Relaxed point defects in Se2S7 (C2)

Each is one defect in a periodic cell, named by the atoms that it adds and removes. Nearby atoms may have rearranged, and its site needn't be the most stable one. Unless it was free, the lattice is the bulk crystal's, which may come from another functional.

As in place of one Se atom (AsS63Se17, charge -1), loosely relaxed in r2SCAN+rVV10:
81
Lattice="0.4337 0 13.1229 -12.6094 7.303 -0.0007 -12.6094 -7.303 -0.0007" pbc="T T T"
S -8.818 -2.639 0.082
S -4.248 1.319 0.25
Se -19.913 -2.059 0.271
S -7.582 1.592 0.488
S -15.912 -4.306 0.954
S -17.888 -1.636 1.055
S -11.877 -5.076 1.335
S -5.891 0.917 1.418
S -14.613 1.457 1.411
Se -8.184 3.457 1.501
Se -13.551 -1.818 1.6
S -11.575 2.745 1.997
S -10.252 -0.313 2.17
S -14.924 -0.28 2.453
S -13.54 2.772 2.57
S -13.248 -5.249 2.859
Se -16.901 3.493 2.948
As -11.597 -1.98 2.964
S -19.159 0.935 2.977
S -10.535 1.435 3.196
S -7.195 -1.627 3.337
S -9.153 -4.312 3.419
S -17.5 1.62 3.957
S -20.816 1.308 4.128
Se -5.188 -2.034 4.175
S -12.357 -6.464 4.262
S -16.303 -2.623 4.294
S -8.523 -2.672 4.482
Se -19.663 -1.987 4.582
S -4.012 1.36 4.662
S -7.334 1.673 4.79
Se -12.973 -1.093 5.021
S -15.698 -4.254 5.375
S -17.649 -1.573 5.409
S -11.665 -5.159 5.689
S -5.691 0.963 5.777
Se -7.958 3.538 5.797
S -14.583 1.845 5.977
S -9.845 0.007 6.339
S -11.417 3.024 6.413
Se -11.353 -1.574 6.638
S -14.687 -0.019 6.712
S -13.335 3.035 7.139
S -13.071 -5.199 7.203
S -19.023 1.015 7.359
S -10.3 1.639 7.478
Se -16.765 3.585 7.475
S -9.067 -4.255 7.684
S -7.12 -1.554 7.751
S -20.733 1.392 8.443
S -17.4 1.684 8.398
S -12.264 -6.412 8.651
S -16.159 -2.583 8.679
Se -5.167 -1.971 8.693
S -8.561 -2.589 8.772
Se -19.53 -1.954 8.908
S -3.952 1.386 9.041
S -7.271 1.702 9.17
S -15.597 -4.25 9.744
S -17.539 -1.559 9.785
S -11.574 -5.085 10.071
Se -7.88 3.599 10.128
Se -13.196 -1.638 10.25
S -5.626 1.039 10.183
S -14.348 1.557 10.157
S -9.924 -0.13 10.662
S -11.315 2.908 10.651
S -14.566 -0.184 11.204
S -13.255 2.873 11.305
S -12.955 -5.195 11.6
Se -11.266 -1.632 11.572
S -10.177 1.589 11.746
Se -16.698 3.491 11.74
S -18.963 0.92 11.756
S -8.944 -4.299 12.127
S -6.999 -1.615 12.105
S -17.297 1.603 12.723
S -20.628 1.338 12.886
S -12.096 -6.41 13.014
S -16.119 -2.661 13.025
Se -5.01 -2.049 12.969

As in place of one Se atom (AsS63Se17, charge +1), relaxed in r2SCAN+rVV10:
81
Lattice="0.4337 0 13.1229 -12.6094 7.303 -0.0007 -12.6094 -7.303 -0.0007" pbc="T T T"
S -8.806 -2.597 0.087
Se -19.914 -2.051 0.24
S -4.281 1.333 0.264
S -7.613 1.597 0.513
S -15.951 -4.31 1.005
S -17.91 -1.626 1.065
S -14.699 1.589 1.133
S -5.917 0.925 1.439
S -11.872 -5.114 1.459
Se -8.189 3.49 1.503
Se -13.76 -1.667 1.811
S -11.682 2.865 1.759
S -13.689 3.077 2.117
S -15.042 0.043 2.413
S -10.4 -0.128 2.781
Se -16.984 3.552 2.884
S -13.281 -5.209 2.971
S -19.185 0.94 2.976
As -11.815 -1.828 3.124
S -7.234 -1.586 3.326
S -10.897 1.781 3.306
S -9.16 -4.304 3.385
S -17.537 1.686 3.932
Se -5.219 -1.972 4.131
S -20.846 1.326 4.118
S -16.329 -2.651 4.3
S -12.485 -6.48 4.375
S -8.547 -2.662 4.46
Se -19.669 -1.967 4.611
S -4.058 1.338 4.635
S -7.371 1.703 4.807
S -15.747 -4.296 5.384
S -17.655 -1.574 5.418
S -14.052 1.69 5.402
Se -12.913 -1.744 5.469
S -11.663 -5.237 5.79
S -5.727 0.945 5.762
Se -7.907 3.565 5.869
S -14.458 -0.156 6.051
S -9.809 0.016 6.356
S -11.238 3.035 6.567
S -13.241 2.833 6.922
Se -11.07 -1.666 6.988
S -13.065 -5.128 7.309
S -19.022 0.909 7.329
Se -16.769 3.488 7.285
S -10.238 1.583 7.609
S -8.997 -4.339 7.7
S -7.049 -1.631 7.667
S -17.337 1.587 8.266
Se -5.071 -2.064 8.545
S -20.67 1.328 8.486
S -16.157 -2.602 8.674
S -12.346 -6.38 8.772
S -8.46 -2.646 8.751
Se -19.526 -2.007 8.969
S -3.891 1.366 8.979
S -7.206 1.64 9.164
S -15.569 -4.271 9.726
S -17.524 -1.589 9.806
S -5.544 0.938 10.123
S -14.345 1.568 10.129
S -11.553 -5.097 10.171
Se -7.803 3.508 10.186
Se -13.228 -1.665 10.265
S -11.275 2.894 10.631
S -9.926 -0.177 10.69
S -14.585 -0.174 11.171
S -13.231 2.898 11.24
Se -11.29 -1.669 11.583
S -12.934 -5.078 11.704
S -18.983 0.947 11.749
S -10.164 1.559 11.74
Se -16.71 3.513 11.708
S -6.998 -1.59 12.08
S -8.956 -4.265 12.156
S -17.314 1.633 12.706
Se -5.001 -2.011 12.929
S -20.633 1.371 12.9
S -12.163 -6.362 13.115
S -16.104 -2.646 13.068

As in place of one Se atom (AsS63Se17, atomic moments summing to 0.6 μB), loosely relaxed in r2SCAN+rVV10:
81
Lattice="0.4337 0 13.1229 -12.6094 7.303 -0.0007 -12.6094 -7.303 -0.0007" pbc="T T T"
S -8.814 -2.63 0.075
Se -19.935 -2.065 0.272
S -4.277 1.294 0.266
S -7.606 1.584 0.514
S -15.951 -4.335 0.98
S -17.907 -1.655 1.054
S -14.627 1.484 1.246
S -11.852 -5.224 1.434
S -5.917 0.895 1.44
Se -8.193 3.46 1.521
Se -13.651 -1.819 1.614
S -11.629 2.788 1.932
S -10.306 -0.253 2.381
S -14.926 -0.181 2.396
S -13.622 2.874 2.376
S -13.258 -5.259 2.946
Se -16.92 3.506 2.882
As -11.681 -1.974 2.977
S -19.155 0.915 2.978
S -7.195 -1.618 3.342
S -10.735 1.525 3.282
S -9.127 -4.311 3.415
S -17.493 1.643 3.925
Se -5.163 -2.011 4.124
S -20.811 1.309 4.125
S -16.29 -2.573 4.297
S -12.484 -6.528 4.368
S -8.508 -2.671 4.495
Se -19.656 -1.993 4.599
S -3.98 1.397 4.622
S -7.306 1.674 4.793
Se -12.876 -1.341 5.007
S -15.69 -4.219 5.366
S -17.651 -1.549 5.422
S -5.644 0.963 5.748
S -11.668 -5.266 5.769
S -14.447 1.97 5.829
Se -7.921 3.521 5.835
S -9.858 0.01 6.314
S -11.317 3.048 6.434
S -14.679 0.15 6.507
Se -11.263 -1.66 6.662
S -13.24 3.123 7.1
S -13.079 -5.147 7.273
S -19.024 0.998 7.359
S -10.296 1.605 7.514
Se -16.789 3.593 7.468
S -9.05 -4.281 7.675
S -7.118 -1.554 7.733
S -17.399 1.677 8.39
S -20.724 1.376 8.458
S -12.382 -6.408 8.743
S -16.166 -2.595 8.662
Se -5.175 -1.975 8.687
S -8.554 -2.601 8.752
Se -19.523 -1.964 8.933
S -3.917 1.379 9.024
S -7.231 1.692 9.164
S -15.574 -4.253 9.728
S -17.525 -1.563 9.791
S -14.335 1.561 10.145
Se -7.848 3.571 10.149
S -11.562 -5.15 10.15
Se -13.179 -1.657 10.22
S -5.587 1.021 10.173
S -11.288 2.899 10.644
S -9.897 -0.134 10.658
S -14.545 -0.197 11.164
S -13.229 2.867 11.295
Se -11.236 -1.666 11.521
S -12.932 -5.116 11.69
Se -16.697 3.49 11.738
S -18.974 0.924 11.751
S -10.16 1.577 11.75
S -8.949 -4.294 12.133
S -6.999 -1.603 12.096
S -17.311 1.606 12.723
S -20.635 1.344 12.891
S -16.142 -2.695 13.027
Se -5.016 -2.046 12.966
S -12.182 -6.437 13.081
